Relaxed structures: Mo0.75W0.25Te2 on WSeS

In the stack, the two sheets are strained by up to about 3% to share a cell.

The stack (Mo12S19Se19Te32W23), relaxed in r2SCAN+rVV10:
105
Lattice="14.1423 0 0 -7.0711 12.2476 0 0 0 24.4564" pbc="T T F"
Se 3.722 0.43 7.003
Se 9.304 1.074 7.002
Se 0.744 1.719 7.002
Se 6.326 2.364 7.002
Se 11.91 3.008 7.002
Se 3.349 3.653 7.002
Se 8.932 4.297 7.002
Se 0.372 4.942 7.002
Se 5.955 5.587 7.001
Se -2.606 6.23 7.003
Se 2.978 6.876 7.003
Se 8.56 7.521 7.002
Se 0 8.165 7.001
Se 5.582 8.81 7.003
Se -2.977 9.455 7.002
Se 2.606 10.098 7.003
Se -5.954 10.744 7.002
Se -0.372 11.389 7.002
Se 5.21 12.032 7.002
W 0 -0.001 8.7
W 5.582 0.645 8.701
W 11.164 1.292 8.7
W 2.607 1.934 8.701
W 8.186 2.576 8.7
W -0.371 3.223 8.701
W 5.209 3.869 8.7
W 10.792 4.512 8.701
W 2.232 5.157 8.7
W 7.818 5.801 8.699
W -0.746 6.444 8.7
W 4.839 7.092 8.7
W -3.721 7.737 8.7
W 1.861 8.379 8.7
W 7.443 9.023 8.701
W -1.116 9.67 8.699
W 4.466 10.313 8.702
W -4.094 10.959 8.701
W 1.491 11.602 8.7
S 3.723 0.429 10.234
S 9.304 1.075 10.233
S 0.749 1.715 10.222
S 6.322 2.365 10.228
S 11.912 3.011 10.23
S 3.348 3.655 10.231
S 8.931 4.291 10.227
S 0.372 4.942 10.232
S 5.958 5.59 10.22
S -2.608 6.234 10.231
S 2.976 6.874 10.231
S 8.563 7.52 10.23
S -0.004 8.163 10.219
S 5.584 8.809 10.233
S -2.976 9.459 10.228
S 2.605 10.096 10.231
S -5.959 10.74 10.228
S -0.366 11.388 10.227
S 5.207 12.039 10.223
Te 0.307 2.215 13.865
Te 3.845 2.208 13.857
Te 7.387 2.211 13.86
Te 10.914 2.209 13.858
Te -1.458 5.273 13.857
Te 2.079 5.273 13.854
Te 5.61 5.272 13.867
Te 9.151 5.278 13.859
Te -3.225 8.329 13.859
Te 0.312 8.336 13.867
Te 3.847 8.336 13.857
Te 7.377 8.337 13.857
Te -4.988 11.402 13.859
Te -1.463 11.398 13.858
Te 2.076 11.4 13.857
Te 5.616 11.392 13.862
Mo 0.308 0.168 15.66
Mo 3.849 0.169 15.662
Mo 7.378 0.168 15.659
Mo 10.919 0.168 15.659
W -1.461 3.232 15.66
Mo 2.079 3.236 15.659
W 5.612 3.229 15.66
Mo 9.15 3.236 15.66
Mo -3.227 6.292 15.661
Mo 0.314 6.29 15.659
Mo 3.841 6.293 15.66
Mo 7.384 6.294 15.66
W -4.994 9.355 15.658
Mo -1.459 9.359 15.66
W 2.079 9.357 15.66
Mo 5.613 9.357 15.661
Te 0.311 2.211 17.458
Te 3.844 2.211 17.458
Te 7.383 2.21 17.458
Te 10.915 2.21 17.458
Te -1.457 5.275 17.458
Te 2.078 5.273 17.46
Te 5.613 5.275 17.458
Te 9.149 5.273 17.46
Te -3.225 8.335 17.457
Te 0.309 8.334 17.458
Te 3.847 8.334 17.458
Te 7.38 8.334 17.458
Te -4.994 11.398 17.458
Te -1.457 11.397 17.46
Te 2.078 11.399 17.457
Te 5.614 11.397 17.46
